Relaxed point defects in YHfN2 (R-3m)

Each is one defect in a periodic cell, named by the atoms that it adds and removes. Nearby atoms may have rearranged, and its site needn't be the most stable one. Unless it was free, the lattice is the bulk crystal's, which may come from another functional.

One interstitial Be atom (BeHf16N32Y16), relaxed in r2SCAN with the lattice free:
65
Lattice="-6.6194 -3.8217 -5.4854 0 -7.6434 5.4854 -6.6194 3.8217 5.4854" pbc="T T T"
N -6.582 -5.708 -4.011
N -8.248 -2.822 -4.011
N -4.931 -2.831 -3.995
Hf -8.038 -4.625 -2.836
N -6.583 -3.785 -1.496
Y -8.278 -8.577 0
Y -4.971 -8.577 -0.015
Y -6.624 -5.713 0
Y -11.58 -2.856 0
Y -8.273 -2.856 0
Y -4.964 -2.85 -0.007
Y -1.651 -2.85 -0.007
Y -9.927 -5.716 0.256
N -9.927 -7.656 1.536
N -3.307 -7.662 1.491
N -6.625 -7.622 1.498
N -4.973 -4.794 1.474
N -1.641 -4.794 1.474
N -11.607 -4.745 1.536
N -8.246 -4.745 1.536
N -9.927 -1.903 1.498
N -6.652 -1.886 1.474
N -8.303 0.99 1.491
N -4.987 0.999 1.474
N -3.307 -1.894 1.64
Hf -3.307 -4.074 2.649
Hf -5.196 -0.804 2.649
Hf -9.927 -9.527 2.724
Hf -6.592 -9.508 2.728
Hf -3.307 -9.537 2.738
Hf -4.975 -6.707 2.728
Hf -13.228 -3.81 2.724
Hf -6.626 -3.81 2.724
Hf -11.544 -0.931 2.728
Hf -8.31 -0.931 2.728
Hf -11.594 -6.678 2.768
Hf -8.26 -6.678 2.768
Hf -9.927 -3.791 2.768
Be -3.307 -1.894 3.362
N -4.795 -2.753 3.912
N -1.82 -2.753 3.912
N -3.307 -0.176 3.912
N -8.27 -8.598 3.966
N -4.962 -8.582 3.982
N -3.307 -5.755 3.99
N -9.927 -5.716 4.004
N -6.602 -5.709 3.966
N -11.595 -2.84 3.966
N -8.259 -2.84 3.966
N -9.927 0.018 3.982
N -6.652 0.037 3.99
Y -13.208 -7.61 5.446
Y -6.645 -7.61 5.446
Y -9.927 -1.926 5.446
Y -9.927 -7.637 5.471
Y -3.307 -7.625 5.478
Y -8.263 -4.755 5.471
Y -4.957 -4.755 5.485
Y -6.61 -1.891 5.485
N -6.609 -3.8 6.983
Hf -6.642 -5.686 8.214
Hf -8.259 -2.885 8.214
N -8.272 -4.76 9.467
N -4.964 -4.776 9.452
N -6.632 -1.887 9.452
